Relaxed structures from a DFT study of the etch step (*O)2(*S)SiF + HF(g) → (*O)(*S)SiF2 + *OH (HF breaking the Si-O back bond; S in place of one of the site's O neighbours) on α-cristobalite SiO2(101) with 4.9 single silanols per nm²

They can include metastable forms and reference structures, such as a clean host or a free molecule. Learned potentials proposed many of the starting structures, and made any amorphous part.

A slab (FH15O62SSi32), relaxed in r2SCAN+rVV10 with the first 40 atoms held:
111
Lattice="12.8567 0 0 -2.0524 12.6918 0 0 0 22.5" pbc="T T F"
H 7.08 2.814 6
H 3.353 5.987 6
H -0.375 9.16 6
H 8.755 12.333 6
H 1.73 0.184 6.474
H 10.859 3.357 6.474
H 7.132 6.53 6.474
H 3.405 9.703 6.474
O 5.86 1.102 7.332
O 2.133 4.275 7.332
O 11.262 7.448 7.332
O 7.535 10.621 7.332
Si 6.589 2.542 7.355
Si 2.862 5.715 7.355
Si -0.866 8.888 7.355
Si 8.264 12.061 7.355
Si 2.254 0.295 7.843
O 9.267 0.518 7.774
Si 11.383 3.467 7.843
O 5.539 3.691 7.774
Si 7.656 6.64 7.843
O 1.812 6.864 7.774
Si 3.929 9.813 7.843
O 10.941 10.037 7.774
O 0 2.816 7.898
O 9.129 5.989 7.898
O 5.402 9.162 7.898
O 1.675 12.335 7.898
Si 5.232 0.017 8.345
O 2.383 1.84 8.29
Si 1.505 3.19 8.345
O 11.512 5.013 8.29
Si 10.634 6.363 8.345
O 7.785 8.186 8.29
Si 6.907 9.536 8.345
O 4.058 11.358 8.29
O 7.806 2.577 8.414
O 4.078 5.75 8.414
O 0.351 8.923 8.414
O 9.481 12.096 8.414
Si 9.099 1.714 8.859
O 10.407 2.666 8.866
Si 5.378 4.89 8.853
O 6.678 5.849 8.861
Si 1.649 8.064 8.852
O 2.952 9.021 8.864
Si 10.778 11.238 8.851
O -0.775 12.192 8.863
O 5.237 0.642 9.831
O 1.572 3.89 9.796
O 10.683 7.038 9.807
O 6.904 10.169 9.831
O 5.207 4.292 10.345
O 1.454 7.486 10.348
O 10.566 10.674 10.349
O 8.892 1.142 10.373
O 0.275 2.165 11.204
O 9.164 5.446 11.2
Si 10.008 6.823 11.249
O 1.68 11.671 11.223
Si 4.53 0.387 11.253
Si 0.952 3.631 11.254
O 5.503 8.499 11.301
Si 6.267 9.924 11.291
O 3.545 1.618 11.592
O -0.125 4.78 11.606
O 9.032 8.056 11.592
O 5.235 11.131 11.629
Si 9.537 1.447 11.832
O 11.014 0.815 11.926
Si 5.725 4.49 11.87
Si 1.955 7.678 11.877
Si 11.08 10.867 11.872
O 9.682 3.039 12.075
O 7.212 3.895 12.08
O 3.421 7.048 12.085
O -0.334 10.173 12.064
O 5.81 6.055 12.244
O -1.564 12.428 12.24
Si 12.545 1.135 12.306
Si 8.744 4.338 12.307
O 2.075 9.247 12.257
Si 1.194 10.597 12.346
O 5.675 0.368 12.398
O 2.121 3.699 12.371
O 11.17 6.78 12.374
Si 4.96 7.421 12.395
O 7.434 9.981 12.402
Si 3.384 2.756 12.739
Si -0.372 5.914 12.74
O 4.712 3.67 12.832
O 0.903 6.904 12.836
Si 8.765 9.14 12.766
Si 4.891 12.161 12.819
O 10.017 10.16 12.862
S 8.511 0.656 13.522
O -0.177 1.813 13.781
O 8.971 4.952 13.796
O 1.362 11.287 13.813
O 5.082 8.024 13.889
H 9.879 4.922 14.13
F 4.422 11.326 14.09
H 0.704 1.765 14.177
O 2.984 2.049 14.151
O -0.744 5.201 14.157
H 5.963 8.192 14.243
O 8.435 8.4 14.172
H 3.378 1.192 14.344
H -0.344 4.345 14.342
H 8.823 7.536 14.339
H 2.135 11.016 14.318

A slab (F2H16O62SSi32), relaxed in r2SCAN+rVV10 with the first 40 atoms held:
113
Lattice="12.8567 0 0 -2.0524 12.6918 0 0 0 22.5" pbc="T T F"
H 7.08 2.814 6
H 3.353 5.987 6
H -0.375 9.16 6
H 8.755 12.333 6
H 1.73 0.184 6.474
H 10.859 3.357 6.474
H 7.132 6.53 6.474
H 3.405 9.703 6.474
O 5.86 1.102 7.332
O 2.133 4.275 7.332
O 11.262 7.448 7.332
O 7.535 10.621 7.332
Si 6.589 2.542 7.355
Si 2.862 5.715 7.355
Si -0.866 8.888 7.355
Si 8.264 12.061 7.355
Si 2.254 0.295 7.843
O 9.267 0.518 7.774
Si 11.383 3.467 7.843
O 5.539 3.691 7.774
Si 7.656 6.64 7.843
O 1.812 6.864 7.774
Si 3.929 9.813 7.843
O 10.941 10.037 7.774
O 0 2.816 7.898
O 9.129 5.989 7.898
O 5.402 9.162 7.898
O 1.675 12.335 7.898
Si 5.232 0.017 8.345
O 2.383 1.84 8.29
Si 1.505 3.19 8.345
O 11.512 5.013 8.29
Si 10.634 6.363 8.345
O 7.785 8.186 8.29
Si 6.907 9.536 8.345
O 4.058 11.358 8.29
O 7.806 2.577 8.414
O 4.078 5.75 8.414
O 0.351 8.923 8.414
O 9.481 12.096 8.414
Si 5.381 4.892 8.849
Si 1.65 8.063 8.85
Si 10.778 11.237 8.848
Si 9.096 1.713 8.857
O 10.407 2.662 8.867
O 6.679 5.853 8.86
O 2.95 9.024 8.864
O -0.775 12.191 8.867
O 5.203 0.65 9.831
O 1.575 3.853 9.814
O 10.7 7.047 9.802
O 6.923 10.183 9.824
O 5.234 4.291 10.337
O 1.465 7.478 10.344
O 10.568 10.645 10.337
O 8.858 1.14 10.365
O 9.264 5.39 11.185
Si 4.554 0.425 11.288
O 0.277 2.171 11.291
Si 0.995 3.617 11.297
Si 10.053 6.796 11.251
O 5.515 8.508 11.264
Si 6.292 9.923 11.283
O 1.714 11.696 11.299
O -0.07 4.785 11.636
O 9.037 7.994 11.608
O 5.263 11.124 11.637
O 3.571 1.633 11.69
O 11.025 0.735 11.791
Si 9.557 1.398 11.806
Si 5.789 4.513 11.845
Si 2 7.663 11.862
Si 11.086 10.826 11.855
O 7.27 3.895 12.04
O -0.316 10.141 12.041
O 9.727 2.982 12.087
O 3.467 7.031 12.051
O 5.896 6.085 12.189
O 2.124 9.242 12.223
O -1.558 12.382 12.232
Si 12.52 1.075 12.301
Si 8.807 4.299 12.295
Si 1.207 10.557 12.326
O 5.749 0.402 12.376
O 2.165 3.691 12.406
O 11.222 6.789 12.368
Si 5.004 7.419 12.36
O 7.461 9.95 12.393
Si 3.466 2.807 12.826
O 4.775 3.747 12.827
Si -0.321 5.928 12.755
O 0.958 6.916 12.846
Si 8.778 9.095 12.767
Si 4.926 12.162 12.82
O 10.043 10.104 12.854
S 8.583 0.598 13.529
O 12.57 1.674 13.809
O 9.024 4.926 13.781
O 5.115 8.02 13.855
O 1.304 11.145 13.869
H 9.925 4.884 14.131
F 4.385 11.335 14.073
O -0.704 5.25 14.185
H 5.992 8.164 14.228
O 8.446 8.373 14.182
O 3.352 2.229 14.317
H 8.811 7.497 14.343
H 2.179 11.13 14.278
H 0.146 1.105 14.458
H -0.194 4.486 14.472
H 2.715 1.542 14.555
H 0.313 12.093 14.565
F 1.799 0.065 14.99

A slab (F2H16O62SSi32), relaxed in r2SCAN+rVV10 with the first 40 atoms held:
113
Lattice="12.8567 0 0 -2.0524 12.6918 0 0 0 22.5" pbc="T T F"
H 7.08 2.814 6
H 3.353 5.987 6
H -0.375 9.16 6
H 8.755 12.333 6
H 1.73 0.184 6.474
H 10.859 3.357 6.474
H 7.132 6.53 6.474
H 3.405 9.703 6.474
O 5.86 1.102 7.332
O 2.133 4.275 7.332
O 11.262 7.448 7.332
O 7.535 10.621 7.332
Si 6.589 2.542 7.355
Si 2.862 5.715 7.355
Si -0.866 8.888 7.355
Si 8.264 12.061 7.355
Si 2.254 0.295 7.843
O 9.267 0.518 7.774
Si 11.383 3.467 7.843
O 5.539 3.691 7.774
Si 7.656 6.64 7.843
O 1.812 6.864 7.774
Si 3.929 9.813 7.843
O 10.941 10.037 7.774
O 0 2.816 7.898
O 9.129 5.989 7.898
O 5.402 9.162 7.898
O 1.675 12.335 7.898
Si 5.232 0.017 8.345
O 2.383 1.84 8.29
Si 1.505 3.19 8.345
O 11.512 5.013 8.29
Si 10.634 6.363 8.345
O 7.785 8.186 8.29
Si 6.907 9.536 8.345
O 4.058 11.358 8.29
O 7.806 2.577 8.414
O 4.078 5.75 8.414
O 0.351 8.923 8.414
O 9.481 12.096 8.414
Si 1.648 8.061 8.848
Si 9.1 1.714 8.858
O 10.407 2.667 8.865
Si 5.378 4.893 8.854
O 6.678 5.851 8.861
O 2.952 9.019 8.865
Si 10.779 11.237 8.853
O -0.775 12.192 8.862
O 5.229 0.628 9.839
O 1.571 3.896 9.793
O 10.681 7.044 9.804
O 6.912 10.171 9.829
O 1.447 7.443 10.326
O 8.895 1.142 10.371
O 5.215 4.32 10.358
O 10.567 10.673 10.351
O 0.298 2.167 11.21
O 9.155 5.464 11.199
Si 10.005 6.837 11.247
Si 4.536 0.41 11.277
Si 0.956 3.641 11.255
O 5.486 8.534 11.306
Si 6.267 9.953 11.286
O 1.645 11.721 11.289
O 3.582 1.669 11.603
O -0.131 4.782 11.606
O 9.03 8.072 11.587
O 5.248 11.17 11.607
Si 9.55 1.458 11.823
Si 1.94 7.672 11.85
O 11.029 0.828 11.907
Si 5.735 4.522 11.881
Si 11.091 10.864 11.873
O 9.689 3.053 12.048
O 7.216 3.921 12.095
O 3.41 7.04 12.075
O -0.331 10.157 12.061
O 2.084 9.246 12.158
O -1.555 12.425 12.238
Si 12.558 1.134 12.304
Si 8.756 4.35 12.307
O 5.823 6.094 12.26
O 5.692 0.386 12.413
O 2.124 3.729 12.371
O 11.164 6.788 12.372
Si 4.939 7.436 12.365
O 7.426 9.991 12.405
Si 1.2 10.584 12.365
Si 3.395 2.801 12.75
Si -0.377 5.921 12.736
O 0.897 6.912 12.826
Si 8.762 9.155 12.764
Si 4.912 12.181 12.82
O 4.715 3.727 12.853
O 10.016 10.168 12.863
S 8.537 0.676 13.518
O -0.175 1.808 13.782
O 8.998 4.949 13.798
O 5.024 8.064 13.88
O 1.432 11.171 13.853
H 9.91 4.925 14.123
F 4.511 11.313 14.084
H 0.698 1.745 14.193
O 2.991 2.109 14.166
O -0.751 5.213 14.155
H 5.901 8.255 14.239
O 8.411 8.412 14.165
H 3.484 1.333 14.447
H -0.332 4.369 14.355
H 8.842 7.575 14.364
H 1.948 10.591 14.437
H 3.717 8.767 14.651
F 2.911 9.067 15.054

A slab (F2H16O62SSi32), relaxed in r2SCAN+rVV10 with the first 40 atoms held:
113
Lattice="12.8567 0 0 -2.0524 12.6918 0 0 0 22.5" pbc="T T F"
H 7.08 2.814 6
H 3.353 5.987 6
H -0.375 9.16 6
H 8.755 12.333 6
H 1.73 0.184 6.474
H 10.859 3.357 6.474
H 7.132 6.53 6.474
H 3.405 9.703 6.474
O 5.86 1.102 7.332
O 2.133 4.275 7.332
O 11.262 7.448 7.332
O 7.535 10.621 7.332
Si 6.589 2.542 7.355
Si 2.862 5.715 7.355
Si -0.866 8.888 7.355
Si 8.264 12.061 7.355
Si 2.254 0.295 7.843
O 9.267 0.518 7.774
Si 11.383 3.467 7.843
O 5.539 3.691 7.774
Si 7.656 6.64 7.843
O 1.812 6.864 7.774
Si 3.929 9.813 7.843
O 10.941 10.037 7.774
O 0 2.816 7.898
O 9.129 5.989 7.898
O 5.402 9.162 7.898
O 1.675 12.335 7.898
Si 5.232 0.017 8.345
O 2.383 1.84 8.29
Si 1.505 3.19 8.345
O 11.512 5.013 8.29
Si 10.634 6.363 8.345
O 7.785 8.186 8.29
Si 6.907 9.536 8.345
O 4.058 11.358 8.29
O 7.806 2.577 8.414
O 4.078 5.75 8.414
O 0.351 8.923 8.414
O 9.481 12.096 8.414
Si 1.649 8.06 8.844
Si 9.101 1.714 8.86
O 10.407 2.667 8.865
Si 5.377 4.891 8.856
O 6.678 5.849 8.861
O 2.948 9.023 8.866
Si 10.781 11.238 8.854
O -0.773 12.194 8.863
O 5.192 0.642 9.838
O 1.553 3.924 9.772
O 10.688 7.046 9.803
O 6.916 10.175 9.828
O 1.448 7.43 10.317
O 8.908 1.143 10.377
O 5.215 4.298 10.351
O 10.605 10.676 10.36
O 0.352 2.179 11.229
Si 0.973 3.67 11.245
O 9.186 5.455 11.205
Si 4.54 0.433 11.297
Si 10.022 6.835 11.25
O 5.502 8.513 11.286
Si 6.276 9.93 11.285
O 1.681 11.716 11.326
O -0.139 4.783 11.611
O 9.045 8.068 11.592
O 5.249 11.144 11.615
O 3.564 1.65 11.698
Si 9.573 1.452 11.828
Si 1.977 7.633 11.831
O 11.062 0.844 11.904
Si 5.751 4.507 11.871
Si -1.759 10.881 11.89
O 3.444 7.011 12.037
O 9.701 3.043 12.075
O 7.235 3.9 12.068
O 2.11 9.218 12.13
O -0.32 10.18 12.136
O 5.858 6.078 12.226
Si 12.587 1.157 12.32
O 2.182 3.822 12.297
Si 8.764 4.343 12.308
Si 1.229 10.543 12.343
O -1.536 12.438 12.254
O 5.731 0.405 12.392
O 11.188 6.805 12.371
Si 4.971 7.42 12.37
O 7.437 9.98 12.402
Si -0.363 5.926 12.74
Si 3.384 2.853 12.787
O 0.927 6.902 12.821
Si 8.773 9.149 12.769
Si 4.931 12.179 12.808
O 4.748 3.717 12.861
O 10.019 10.178 12.863
S 8.576 0.627 13.523
O -0.158 1.831 13.794
O 8.986 4.954 13.799
O 5.046 8.029 13.865
O 1.523 11.017 13.896
H 9.89 4.918 14.142
F 4.436 11.327 14.065
H 0.736 1.868 14.17
O 2.852 2.321 14.209
O -0.738 5.235 14.165
O 8.45 8.41 14.175
H 2.418 10.808 14.199
H 8.839 7.547 14.345
H 5.912 8.196 14.251
H -0.308 4.403 14.389
H 3.159 1.541 14.704
H 1.073 12.076 14.911
F 3.001 0.092 15.553

A slab (F2H16O62SSi32), relaxed in r2SCAN+rVV10 with the first 40 atoms held:
113
Lattice="12.8567 0 0 -2.0524 12.6918 0 0 0 22.5" pbc="T T F"
H 7.08 2.814 6
H 3.353 5.987 6
H -0.375 9.16 6
H 8.755 12.333 6
H 1.73 0.184 6.474
H 10.859 3.357 6.474
H 7.132 6.53 6.474
H 3.405 9.703 6.474
O 5.86 1.102 7.332
O 2.133 4.275 7.332
O 11.262 7.448 7.332
O 7.535 10.621 7.332
Si 6.589 2.542 7.355
Si 2.862 5.715 7.355
Si -0.866 8.888 7.355
Si 8.264 12.061 7.355
Si 2.254 0.295 7.843
O 9.267 0.518 7.774
Si 11.383 3.467 7.843
O 5.539 3.691 7.774
Si 7.656 6.64 7.843
O 1.812 6.864 7.774
Si 3.929 9.813 7.843
O 10.941 10.037 7.774
O 0 2.816 7.898
O 9.129 5.989 7.898
O 5.402 9.162 7.898
O 1.675 12.335 7.898
Si 5.232 0.017 8.345
O 2.383 1.84 8.29
Si 1.505 3.19 8.345
O 11.512 5.013 8.29
Si 10.634 6.363 8.345
O 7.785 8.186 8.29
Si 6.907 9.536 8.345
O 4.058 11.358 8.29
O 7.806 2.577 8.414
O 4.078 5.75 8.414
O 0.351 8.923 8.414
O 9.481 12.096 8.414
Si 10.775 11.235 8.848
Si 9.098 1.713 8.856
O 10.408 2.664 8.866
Si 5.38 4.892 8.851
O 6.679 5.85 8.862
Si 1.65 8.065 8.854
O 2.952 9.022 8.862
O -0.778 12.193 8.866
O 5.221 0.643 9.834
O 1.55 3.867 9.81
O 10.695 7.053 9.8
O 6.931 10.178 9.824
O 5.228 4.291 10.345
O 10.542 10.647 10.331
O 8.882 1.138 10.366
O 1.475 7.487 10.352
O 9.237 5.427 11.194
Si 10.036 6.828 11.247
Si 4.56 0.408 11.284
O 0.297 2.193 11.338
Si 0.973 3.657 11.293
O 5.519 8.543 11.309
Si 6.299 9.957 11.287
O 1.702 11.705 11.303
O 3.592 1.658 11.64
O 9.028 8.032 11.599
O 5.296 11.189 11.602
O -0.089 4.814 11.652
Si 9.557 1.423 11.813
Si 5.793 4.523 11.849
Si 11.106 10.813 11.838
O 11.026 0.75 11.856
Si 2.001 7.713 11.872
O 9.742 3.013 12.049
O -0.31 10.111 11.961
O 7.271 3.907 12.051
O 3.462 7.062 12.073
O 5.874 6.092 12.192
O 2.118 9.279 12.234
O -1.551 12.378 12.204
Si 12.541 1.067 12.306
Si 8.811 4.317 12.293
O 5.729 0.393 12.402
O 2.176 3.745 12.374
O 11.201 6.816 12.369
Si 4.999 7.441 12.387
O 7.472 10 12.395
Si 1.18 10.592 12.376
Si 3.461 2.836 12.741
O 4.791 3.727 12.846
Si -0.332 5.979 12.758
O 0.954 6.946 12.846
Si 8.781 9.132 12.764
Si 4.93 12.17 12.829
O 10.059 10.12 12.858
S 8.548 0.684 13.53
O -0.162 1.676 13.821
O 9.036 4.911 13.789
O 5.126 7.999 13.895
O 1.112 11.177 13.868
H 9.943 4.897 14.123
F 4.503 11.28 14.06
O 3.19 2.189 14.231
O -0.721 5.323 14.199
H 6.004 8.191 14.245
O 8.43 8.413 14.177
H 1.827 11.64 14.331
H 2.275 1.917 14.376
H 8.853 7.575 14.385
H 12.351 1.136 14.538
H -0.099 4.715 14.606
H 4.14 1.078 14.911
F 4.625 0.33 15.252

A slab (F2H16O62SSi32), relaxed in r2SCAN+rVV10 with the first 40 atoms held:
113
Lattice="12.8567 0 0 -2.0524 12.6918 0 0 0 22.5" pbc="T T F"
H 7.08 2.814 6
H 3.353 5.987 6
H -0.375 9.16 6
H 8.755 12.333 6
H 1.73 0.184 6.474
H 10.859 3.357 6.474
H 7.132 6.53 6.474
H 3.405 9.703 6.474
O 5.86 1.102 7.332
O 2.133 4.275 7.332
O 11.262 7.448 7.332
O 7.535 10.621 7.332
Si 6.589 2.542 7.355
Si 2.862 5.715 7.355
Si -0.866 8.888 7.355
Si 8.264 12.061 7.355
Si 2.254 0.295 7.843
O 9.267 0.518 7.774
Si 11.383 3.467 7.843
O 5.539 3.691 7.774
Si 7.656 6.64 7.843
O 1.812 6.864 7.774
Si 3.929 9.813 7.843
O 10.941 10.037 7.774
O 0 2.816 7.898
O 9.129 5.989 7.898
O 5.402 9.162 7.898
O 1.675 12.335 7.898
Si 5.232 0.017 8.345
O 2.383 1.84 8.29
Si 1.505 3.19 8.345
O 11.512 5.013 8.29
Si 10.634 6.363 8.345
O 7.785 8.186 8.29
Si 6.907 9.536 8.345
O 4.058 11.358 8.29
O 7.806 2.577 8.414
O 4.078 5.75 8.414
O 0.351 8.923 8.414
O 9.481 12.096 8.414
Si 5.379 4.893 8.85
Si 9.096 1.712 8.859
O 10.406 2.66 8.87
O 6.679 5.849 8.86
Si 1.65 8.063 8.853
O 2.95 9.024 8.861
Si 10.78 11.238 8.85
O -0.773 12.193 8.862
O 5.236 0.641 9.835
O 1.565 3.895 9.794
O 10.664 7.039 9.809
O 6.958 10.163 9.823
O 5.222 4.295 10.341
O 1.463 7.48 10.345
O 10.58 10.675 10.347
O 8.853 1.119 10.373
H 5.346 11.964 10.901
O 0.189 2.228 11.196
Si 0.906 3.674 11.242
O 9.108 5.518 11.242
Si 4.553 0.512 11.29
Si 9.979 6.88 11.256
O 5.471 8.569 11.335
Si 6.243 9.984 11.263
O 5.163 11.183 11.435
O 1.776 11.774 11.417
O 3.516 1.726 11.561
O -0.151 4.851 11.563
O 9.027 8.137 11.578
Si 9.504 1.476 11.828
O 10.975 0.835 11.932
Si 5.721 4.547 11.863
Si 1.957 7.702 11.875
Si -1.761 10.911 11.865
O 9.638 3.073 11.981
O 7.187 3.92 12.128
O 3.418 7.064 12.105
O -0.306 10.252 12.066
O 5.83 6.118 12.19
O 2.082 9.272 12.22
O -1.577 12.484 12.195
Si 12.509 1.17 12.295
Si 8.725 4.37 12.319
O 5.76 0.725 12.351
O 2.047 3.726 12.386
O 11.145 6.833 12.378
Si 4.955 7.462 12.404
O 7.404 10.06 12.386
Si 1.224 10.623 12.427
Si 3.359 2.848 12.735
Si -0.391 5.965 12.721
Si 8.741 9.229 12.745
O 4.671 3.783 12.825
O 0.888 6.945 12.832
O 10.016 10.225 12.853
S 8.665 0.604 13.59
Si 6.588 0.441 13.676
O -0.208 1.826 13.779
O 8.999 4.897 13.826
O 5.087 8.013 13.917
O 1.312 11.148 13.956
H 9.921 4.903 14.121
O -0.763 5.226 14.126
H 0.635 1.682 14.227
O 3.044 2.164 14.172
H 5.971 8.217 14.246
O 8.397 8.5 14.156
H -0.308 4.404 14.334
F 4.199 11.698 14.259
H 8.92 7.743 14.429
H 2.142 10.999 14.418
H 3.789 1.874 14.706
F 6.008 1.418 14.788

A slab (F2H16O62SSi32), relaxed in r2SCAN+rVV10 with the first 40 atoms held:
113
Lattice="12.8567 0 0 -2.0524 12.6918 0 0 0 22.5" pbc="T T F"
H 7.08 2.814 6
H 3.353 5.987 6
H -0.375 9.16 6
H 8.755 12.333 6
H 1.73 0.184 6.474
H 10.859 3.357 6.474
H 7.132 6.53 6.474
H 3.405 9.703 6.474
O 5.86 1.102 7.332
O 2.133 4.275 7.332
O 11.262 7.448 7.332
O 7.535 10.621 7.332
Si 6.589 2.542 7.355
Si 2.862 5.715 7.355
Si -0.866 8.888 7.355
Si 8.264 12.061 7.355
Si 2.254 0.295 7.843
O 9.267 0.518 7.774
Si 11.383 3.467 7.843
O 5.539 3.691 7.774
Si 7.656 6.64 7.843
O 1.812 6.864 7.774
Si 3.929 9.813 7.843
O 10.941 10.037 7.774
O 0 2.816 7.898
O 9.129 5.989 7.898
O 5.402 9.162 7.898
O 1.675 12.335 7.898
Si 5.232 0.017 8.345
O 2.383 1.84 8.29
Si 1.505 3.19 8.345
O 11.512 5.013 8.29
Si 10.634 6.363 8.345
O 7.785 8.186 8.29
Si 6.907 9.536 8.345
O 4.058 11.358 8.29
O 7.806 2.577 8.414
O 4.078 5.75 8.414
O 0.351 8.923 8.414
O 9.481 12.096 8.414
Si 10.78 11.239 8.847
Si 9.097 1.712 8.861
O 10.406 2.664 8.865
Si 5.38 4.892 8.851
O 6.68 5.848 8.861
Si 1.649 8.063 8.851
O 2.951 9.027 8.872
O -0.771 12.191 8.865
O 5.208 0.651 9.828
O 1.573 3.883 9.8
O 10.67 7.025 9.815
O 6.913 10.169 9.825
O 5.22 4.294 10.343
O 1.462 7.472 10.341
O 10.583 10.664 10.341
O 8.879 1.138 10.372
O 0.228 2.178 11.195
O 9.171 5.44 11.245
O 5.619 8.36 11.237
Si 4.589 0.479 11.3
Si 0.931 3.63 11.25
Si 10.009 6.824 11.268
Si 6.244 9.859 11.264
H 4.162 10.546 11.499
O 1.917 11.686 11.45
O 3.479 1.614 11.606
O -0.13 4.797 11.591
O 9.034 8.058 11.608
O 5.05 10.909 11.595
Si 9.534 1.416 11.828
O 11.011 0.776 11.903
Si 5.746 4.456 11.868
Si 1.991 7.654 11.862
Si -1.736 10.872 11.853
O 3.459 7.016 12.042
O -0.269 10.215 12.011
O 9.679 3.004 12.074
O 7.224 3.836 12.077
O 2.134 9.227 12.225
O -1.543 12.436 12.215
O 5.799 0.742 12.339
Si 12.535 1.122 12.29
Si 8.751 4.307 12.325
O 5.845 5.998 12.304
O 2.08 3.677 12.389
O 11.186 6.797 12.38
Si 5.003 7.371 12.371
O 7.425 10.011 12.357
Si 1.248 10.568 12.432
Si -0.357 5.925 12.736
Si 8.759 9.185 12.743
Si 3.367 2.769 12.753
O 4.712 3.653 12.812
O 0.934 6.898 12.829
O 10.048 10.166 12.837
S 8.708 0.431 13.535
Si 6.634 0.475 13.663
O -0.199 1.785 13.773
O 8.957 4.879 13.829
O 5.087 8.05 13.836
O 1.262 11.072 13.967
H 0.624 1.616 14.246
O 3.057 2.123 14.211
H 9.862 4.862 14.168
O -0.718 5.209 14.153
H 5.96 8.248 14.194
O 8.405 8.495 14.171
F 4.118 11.794 14.32
H -0.284 4.372 14.351
H 8.898 7.716 14.442
H 2.116 11.103 14.411
F 6.146 1.548 14.73
H 3.809 1.932 14.778

A slab (F2H16O62SSi32), relaxed in r2SCAN+rVV10 with the first 40 atoms held:
113
Lattice="12.8567 0 0 -2.0524 12.6918 0 0 0 22.5" pbc="T T F"
H 7.08 2.814 6
H 3.353 5.987 6
H -0.375 9.16 6
H 8.755 12.333 6
H 1.73 0.184 6.474
H 10.859 3.357 6.474
H 7.132 6.53 6.474
H 3.405 9.703 6.474
O 5.86 1.102 7.332
O 2.133 4.275 7.332
O 11.262 7.448 7.332
O 7.535 10.621 7.332
Si 6.589 2.542 7.355
Si 2.862 5.715 7.355
Si -0.866 8.888 7.355
Si 8.264 12.061 7.355
Si 2.254 0.295 7.843
O 9.267 0.518 7.774
Si 11.383 3.467 7.843
O 5.539 3.691 7.774
Si 7.656 6.64 7.843
O 1.812 6.864 7.774
Si 3.929 9.813 7.843
O 10.941 10.037 7.774
O 0 2.816 7.898
O 9.129 5.989 7.898
O 5.402 9.162 7.898
O 1.675 12.335 7.898
Si 5.232 0.017 8.345
O 2.383 1.84 8.29
Si 1.505 3.19 8.345
O 11.512 5.013 8.29
Si 10.634 6.363 8.345
O 7.785 8.186 8.29
Si 6.907 9.536 8.345
O 4.058 11.358 8.29
O 7.806 2.577 8.414
O 4.078 5.75 8.414
O 0.351 8.923 8.414
O 9.481 12.096 8.414
Si 10.779 11.238 8.848
Si 9.096 1.711 8.861
O 10.406 2.658 8.869
Si 5.378 4.895 8.852
O 6.679 5.849 8.861
Si 1.648 8.065 8.853
O 2.951 9.022 8.862
O -0.772 12.191 8.862
O 5.259 0.629 9.842
O 1.574 3.897 9.792
O 10.643 7.038 9.81
O 6.993 10.146 9.826
O 5.2 4.32 10.349
O 10.568 10.676 10.341
O 8.853 1.098 10.369
O 1.441 7.508 10.354
H 5.469 11.993 10.787
O 0.201 2.212 11.169
Si 0.915 3.659 11.237
Si 4.565 0.472 11.289
O 9.114 5.518 11.273
Si 9.978 6.883 11.272
O 5.408 8.624 11.33
Si 6.266 9.995 11.258
O 5.251 11.262 11.379
O 1.749 11.744 11.355
O 3.556 1.704 11.561
O -0.145 4.829 11.563
O 9.026 8.138 11.606
Si 9.495 1.462 11.83
O 10.976 0.838 11.93
Si 5.702 4.559 11.872
Si 1.932 7.698 11.886
Si 11.084 10.911 11.856
O 9.615 3.061 11.967
O -0.326 10.22 12.045
O 7.168 3.93 12.106
O 3.403 7.074 12.08
O 5.801 6.134 12.22
O -1.569 12.481 12.184
Si 12.513 1.169 12.28
Si 8.709 4.358 12.329
O 2.046 9.261 12.298
O 5.729 0.596 12.405
O 2.056 3.698 12.38
O 11.167 6.83 12.366
Si 4.936 7.485 12.386
O 7.39 10.015 12.413
Si 1.197 10.632 12.395
Si 3.367 2.82 12.734
Si -0.395 5.937 12.726
O 4.662 3.778 12.834
O 0.89 6.915 12.844
Si 8.758 9.226 12.789
O 10.007 10.252 12.856
Si 6.625 0.118 13.631
S 8.647 0.651 13.618
O -0.193 1.843 13.756
O 8.925 4.836 13.854
O 5.199 8.01 13.902
O 1.359 11.33 13.855
F 4.438 11.264 13.967
O -0.761 5.189 14.123
H 4.936 8.91 14.116
H 0.676 1.754 14.17
O 3.018 2.122 14.158
H 9.823 5.026 14.154
O 8.634 8.544 14.246
H -0.421 4.297 14.255
H 7.825 8.065 14.446
H 3.688 1.576 14.582
H 1.272 10.783 14.638
F 5.982 0.8 14.915
